Relaxed crystal structures

Sr3Al3N5 (P-1), relaxed in HSE06:
{"group": "P-1", "cell": {"a": 5.723, "b": 7.229, "c": 8.555, "alpha": 108.91, "beta": 102.68, "gamma": 96.1}, "sites": [["Sr", "2i", 0.1635, 0.1559, 0.208], ["Sr", "2i", 0.1694, 0.3587, 0.8783], ["Sr", "2i", 0.3124, 0.9228, 0.6088], ["Al", "2i", 0.2011, 0.4612, 0.5754], ["Al", "2i", 0.3889, 0.6147, 0.2913], ["Al", "2i", 0.4107, 0.8177, 0.9737], ["N", "2i", 0.1231, 0.5519, 0.3869], ["N", "2i", 0.2703, 0.0195, 0.9109], ["N", "2i", 0.2804, 0.7195, 0.1211], ["N", "2i", 0.3255, 0.2244, 0.5313], ["N", "2i", 0.4489, 0.6083, 0.7815]]}

Na3Si3N5 (P-1), relaxed in HSE06:
{"group": "P-1", "cell": {"a": 5.315, "b": 6.72, "c": 7.903, "alpha": 108.27, "beta": 97.68, "gamma": 97.75}, "sites": [["Na", "2i", 0.1537, 0.1162, 0.219], ["Na", "2i", 0.1472, 0.3343, 0.8966], ["Na", "2i", 0.3358, 0.9311, 0.6201], ["Si", "2i", 0.1925, 0.4565, 0.5842], ["Si", "2i", 0.4001, 0.6117, 0.2881], ["Si", "2i", 0.419, 0.8183, 0.9786], ["N", "2i", 0.138, 0.5513, 0.3982], ["N", "2i", 0.278, 0.0157, 0.926], ["N", "2i", 0.2954, 0.7038, 0.1232], ["N", "2i", 0.3335, 0.2385, 0.5452], ["N", "2i", 0.4298, 0.6099, 0.7749]]}

K3Si3N5 (P-1), relaxed in HSE06:
{"group": "P-1", "cell": {"a": 5.523, "b": 7.15, "c": 8.155, "alpha": 105.76, "beta": 94.47, "gamma": 101.25}, "sites": [["K", "2i", 0.1461, 0.1168, 0.2455], ["K", "2i", 0.1276, 0.3234, 0.9121], ["K", "2i", 0.3363, 0.9286, 0.6157], ["Si", "2i", 0.1853, 0.4744, 0.5944], ["Si", "2i", 0.4252, 0.5935, 0.2831], ["Si", "2i", 0.4333, 0.8225, 0.982], ["N", "2i", 0.1475, 0.5403, 0.3963], ["N", "2i", 0.2809, 0.001, 0.9469], ["N", "2i", 0.351, 0.6985, 0.1313], ["N", "2i", 0.3143, 0.2735, 0.5706], ["N", "2i", 0.4182, 0.6229, 0.7766]]}

Na3Si3N5 (P21), relaxed in HSE06:
{"group": "P2_1", "cell": {"a": 9.626, "b": 4.943, "c": 10.886, "beta": 106.32}, "sites": [["Na", "2a", 0.5017, 0.0816, 0.0904], ["Na", "2a", 0.5033, 0.841, 0.3924], ["Na", "2a", 0.2491, 0.7828, 0.0121], ["Na", "2a", 0.2599, 0.154, 0.3645], ["Na", "2a", 0.247, 0.2752, 0.8629], ["Na", "2a", 0.2544, 0.6548, 0.5065], ["Si", "2a", 0.0819, 0.2449, 0.0726], ["Si", "2a", 0.0808, 0.7255, 0.2166], ["Si", "2a", 0.0771, 0.2189, 0.5703], ["Si", "2a", 0.0782, 0.739, 0.718], ["Si", "2a", 0.3725, 0.4636, 0.2131], ["Si", "2a", 0.3663, 0.9555, 0.7198], ["N", "2a", 0.0081, 0.5719, 0.0667], ["N", "2a", 0.0276, 0.0714, 0.1954], ["N", "2a", 0.0328, 0.5683, 0.5701], ["N", "2a", 0.0124, 0.0712, 0.6876], ["N", "2a", 0.2616, 0.2616, 0.0925], ["N", "2a", 0.2602, 0.6705, 0.2752], ["N", "2a", 0.258, 0.7531, 0.7896], ["N", "2a", 0.255, 0.1512, 0.5948], ["N", "2a", 0.505, 0.6201, 0.1544], ["N", "2a", 0.5006, 0.3036, 0.3411]]}

Na3Si3N5 (Cm), relaxed in HSE06:
{"group": "Cm", "cell": {"a": 5.57, "b": 18.349, "c": 4.934, "beta": 88.88}, "sites": [["Na", "2a", 0.34, 0, 0.16], ["Na", "2a", 0.8361, 0, 0.9328], ["Na", "4b", 0.4485, 0.1171, 0.7588], ["Na", "4b", 0.7114, 0.13, 0.2572], ["Si", "4b", 0.2277, 0.2083, 0.2583], ["Si", "4b", 0.9413, 0.213, 0.7462], ["Si", "4b", 0.0581, 0.0658, 0.5325], ["N", "4b", -0.0288, 0.2467, 0.4102], ["N", "4b", 0.7168, 0.2654, -0.0875], ["N", "4b", 0.2454, 0.1187, 0.3217], ["N", "4b", 0.878, 0.1231, 0.7381], ["N", "2a", 0.2303, 0, 0.7008], ["N", "2a", 0.8777, 0, 0.3781]]}

Mg3Al3N5 (R-3m), relaxed in HSE06:
{"group": "R-3m", "cell": {"a": 6.536, "c": 40.003}, "sites": [["Mg", "18h", 0.1599, 0.8401, 0.0272], ["Mg", "18h", 0.17, 0.83, 0.1411], ["Al", "6c", 0, 0, 0.6885], ["Al", "6c", 0, 0, 0.0913], ["Al", "18h", 0.5021, 0.4979, 0.0883], ["Al", "6c", 0, 0, 0.8137], ["N", "3a", 0, 0, 0], ["N", "9e", 0.5, 0, 0], ["N", "6c", 0, 0, 0.7349], ["N", "18h", 0.1661, 0.8339, 0.0769], ["N", "6c", 0, 0, 0.1377], ["N", "18h", 0.5117, 0.4883, 0.1343]]}

Mg3Al3N5 (P21/c), relaxed in HSE06:
{"group": "P2_1/a", "cell": {"a": 5.64, "b": 6.566, "c": 13.777, "beta": 105.94}, "sites": [["Mg", "4e", 0.1345, 0.123, 0.0776], ["Mg", "4e", 0.1327, 0.6265, 0.0725], ["Mg", "4e", 0.3624, 0.115, 0.4147], ["Al", "4e", 0.9216, 0.1195, 0.2674], ["Al", "4e", 0.9334, 0.6329, 0.2643], ["Al", "4e", 0.3769, 0.6325, 0.4374], ["N", "4e", 0.7518, 0.1252, 0.0018], ["N", "4e", 0.2425, 0.1225, 0.2383], ["N", "4e", 0.237, 0.6254, 0.228], ["N", "4e", 0.0089, 0.1106, 0.4132], ["N", "4e", 0.04, 0.6442, 0.4088]]}

Mg3Al3N5 (P1), relaxed in HSE06:
{"group": "P1", "cell": {"a": 5.649, "b": 6.555, "c": 13.813, "alpha": 89.98, "beta": 105.83, "gamma": 89.96}, "sites": [["Mg", "1a", 0.1345, 0.123, 0.08], ["Mg", "1a", 0.6467, 0.3753, 0.0795], ["Mg", "1a", 0.8682, 0.8788, 0.9192], ["Mg", "1a", 0.38, 0.6226, 0.9199], ["Mg", "1a", 0.6469, 0.8729, 0.0766], ["Mg", "1a", 0.8698, 0.3696, 0.9233], ["Mg", "1a", 0.3727, 0.1254, 0.9281], ["Mg", "1a", 0.3682, 0.1187, 0.4118], ["Mg", "1a", 0.8677, 0.3855, 0.4128], ["Mg", "1a", 0.6437, 0.8855, 0.5762], ["Mg", "1a", 0.1368, 0.6182, 0.5767], ["Mg", "1a", 0.8729, 0.8637, 0.4239], ["Al", "1a", 0.1375, 0.6245, 0.0662], ["Al", "1a", 0.9307, 0.1222, 0.2692], ["Al", "1a", 0.4287, 0.38, 0.2638], ["Al", "1a", 0.0837, 0.8812, 0.7305], ["Al", "1a", 0.5824, 0.6202, 0.7287], ["Al", "1a", 0.9414, 0.6279, 0.2623], ["Al", "1a", 0.4338, 0.8678, 0.2622], ["Al", "1a", 0.0741, 0.3669, 0.7329], ["Al", "1a", 0.5697, 0.1306, 0.7329], ["Al", "1a", 0.3824, 0.6286, 0.4365], ["Al", "1a", 0.6308, 0.3658, 0.5609], ["Al", "1a", 0.1237, 0.1286, 0.5549], ["N", "1a", 0.7542, 0.1241, 0.0004], ["N", "1a", 0.2552, 0.3874, 0.006], ["N", "1a", 0.2534, 0.8605, 0.0045], ["N", "1a", 0.7802, 0.6243, 0.0041], ["N", "1a", 0.2457, 0.1251, 0.2335], ["N", "1a", 0.744, 0.3764, 0.2328], ["N", "1a", 0.764, 0.8763, 0.7637], ["N", "1a", 0.2689, 0.6215, 0.7645], ["N", "1a", 0.2325, 0.6236, 0.2092], ["N", "1a", 0.7447, 0.8741, 0.2285], ["N", "1a", 0.7696, 0.3742, 0.7712], ["N", "1a", 0.272, 0.126, 0.7764], ["N", "1a", 0.0231, 0.1245, 0.4101], ["N", "1a", 0.5184, 0.3902, 0.4087], ["N", "1a", 1.0022, 0.891, 0.5908], ["N", "1a", 0.4973, 0.6098, 0.5852], ["N", "1a", 0.0546, 0.6256, 0.4016], ["N", "1a", 0.5179, 0.8543, 0.402], ["N", "1a", 0.968, 0.3554, 0.5904], ["N", "1a", 0.4656, 0.1437, 0.5902]]}

K3Ti3N5 (Cmc21), relaxed in HSE06:
{"group": "Cmc2_1", "cell": {"a": 20.161, "b": 6.225, "c": 11.057}, "sites": [["K", "8b", 0.1259, 0.4242, 0.249], ["K", "8b", 0.1304, 0.1943, 0.9733], ["K", "4a", 0, 0.1257, 0.3178], ["K", "4a", 0, 0.4168, 0.9673], ["Ti", "8b", 0.214, 0.7037, -0.0026], ["Ti", "8b", 0.2146, 0.9833, 0.2404], ["Ti", "8b", 0.0677, 0.8169, 0.12], ["N", "8b", 0.2543, 0.739, 0.1559], ["N", "8b", 0.2421, 0.0319, 0.4098], ["N", "8b", 0.1229, 0.665, 0.0029], ["N", "8b", 0.1247, 0.9711, 0.2294], ["N", "4a", 0, 0.9912, 0.0532], ["N", "4a", 0, 0.6468, 0.1947]]}

Mg3Al3N5 (P2/m), relaxed in HSE06:
{"group": "P2/m", "cell": {"a": 5.7, "b": 3.251, "c": 13.748, "beta": 105.95}, "sites": [["Mg", "2m", 0.3809, 0, 0.0736], ["Mg", "2n", 0.8856, 0.5, 0.0769], ["Mg", "2n", 0.1048, 0.5, 0.4172], ["Al", "2m", 0.1853, 0, 0.268], ["Al", "2n", 0.6693, 0.5, 0.2643], ["Al", "2m", 0.6244, 0, 0.4351], ["N", "1a", 0, 0, 0], ["N", "1e", 0.5, 0.5, 0], ["N", "2m", 0.4852, 0, 0.2299], ["N", "2n", 0.9904, 0.5, 0.2372], ["N", "2m", 0.2941, 0, 0.4139], ["N", "2n", 0.7526, 0.5, 0.4088]]}

Mg3Al3N5 (R3m), relaxed in HSE06:
{"group": "R3m", "cell": {"a": 3.244, "c": 39.549}, "sites": [["Mg", "3a", 0, 0, 0.3333], ["Mg", "3a", 0, 0, 0.7172], ["Mg", "3a", 0, 0, 0.8285], ["Al", "3a", 0, 0, 0.1141], ["Al", "3a", 0, 0, 0.2118], ["Al", "3a", 0, 0, 0.9405], ["N", "3a", 0, 0, 0.0274], ["N", "3a", 0, 0, 0.7714], ["N", "3a", 0, 0, 0.1643], ["N", "3a", 0, 0, 0.8915], ["N", "3a", 0, 0, 0.6214]]}

Mg3Al3N5 (Pc), relaxed in HSE06:
{"group": "Pc", "cell": {"a": 13.383, "b": 6.563, "c": 5.638, "beta": 98.11}, "sites": [["Mg", "2a", 0.412, 0.866, 0.221], ["Mg", "2a", 0.5766, 0.3645, 0.9375], ["Mg", "2a", 0.7445, 0.8825, 0.3242], ["Mg", "2a", 0.7415, 0.3686, 0.3345], ["Mg", "2a", 0.8946, 0.8744, 0.7122], ["Mg", "2a", 0.8914, 0.3759, 0.7134], ["Al", "2a", 0.0853, 0.8742, 0.1112], ["Al", "2a", 0.0823, 0.3751, 0.11], ["Al", "2a", 0.2616, 0.8701, 0.8303], ["Al", "2a", 0.2594, 0.382, 0.8415], ["Al", "2a", 0.4332, 0.3817, 0.2287], ["Al", "2a", 0.5587, 0.8824, 0.932], ["N", "2a", 0.0516, 0.876, 0.766], ["N", "2a", 0.0484, 0.3747, 0.7644], ["N", "2a", 0.233, 0.8724, 0.1608], ["N", "2a", 0.2255, 0.3759, 0.1588], ["N", "2a", 0.4069, 0.8608, 0.8678], ["N", "2a", 0.4034, 0.3935, 0.8999], ["N", "2a", 0.5828, 0.3614, 0.2916], ["N", "2a", 0.588, 0.8939, 0.2597], ["N", "2a", 0.8201, 0.8752, 0.0208], ["N", "2a", 0.8121, 0.374, 0.0196]]}
